Relaxed crystal structures

CuI (P-3m1), relaxed in r2SCAN+D4:
{"group": "P-3m1", "cell": {"a": 4.11, "c": 7.257}, "sites": [["Cu", "2d", "1/3", "2/3", 0.5932], ["I", "2d", "1/3", "2/3", 0.2378]]}

CuZnSeBr (Pmmn), relaxed in r2SCAN+D4:
{"group": "Pmmn", "origin": 1, "cell": {"a": 3.948, "b": 3.883, "c": 11.718}, "sites": [["Cu", "2a", 0, 0, -0.0218], ["Se", "2b", 0, 0.5, 0.1329], ["Zn", "2a", 0, 0, 0.26], ["Br", "2b", 0.5, 0, 0.3818]]}

CuI (R-3m), relaxed in r2SCAN+D4:
{"group": "R-3m", "cell": {"a": 4.115, "c": 21.691}, "sites": [["Cu", "6c", 0, 0, 0.1352], ["I", "6c", 0, 0, 0.2542]]}

CuI (R-3m), relaxed in r2SCAN+D4:
{"group": "R-3m", "cell": {"a": 4.227, "c": 42.366}, "sites": [["Cu", "6c", 0, 0, 0.3154], ["Cu", "6c", 0, 0, 0.4448], ["I", "6c", 0, 0, 0.3772], ["I", "6c", 0, 0, 0.1257]]}

CuCdSeI (P-3m1), relaxed in r2SCAN+D4:
{"group": "P-3m1", "cell": {"a": 4.299, "c": 13.933}, "sites": [["Cu", "2d", "1/3", "2/3", 0.945], ["I", "2d", "1/3", "2/3", 0.131], ["Cd", "2d", "1/3", "2/3", 0.4241], ["Se", "2d", "1/3", "2/3", 0.632]]}

Cu3CdSeI3 (P-3m1), relaxed in r2SCAN+D4:
{"group": "P-3m1", "cell": {"a": 4.208, "c": 28.467}, "sites": [["Cu", "2d", "1/3", "2/3", 0.9749], ["Cu", "2d", "1/3", "2/3", 0.2267], ["Cu", "2d", "1/3", "2/3", 0.7229], ["I", "2d", "1/3", "2/3", 0.0656], ["I", "2d", "1/3", "2/3", 0.3174], ["I", "2d", "1/3", "2/3", 0.8136], ["Cd", "2d", "1/3", "2/3", 0.4641], ["Se", "2d", "1/3", "2/3", 0.5667]]}

CuI (Cmme), relaxed in r2SCAN+D4:
{"group": "Cmme", "cell": {"a": 5.274, "b": 6.321, "c": 6.494}, "sites": [["Cu", "4a", 0.25, 0, 0], ["I", "4g", 0, 0.25, 0.2567]]}
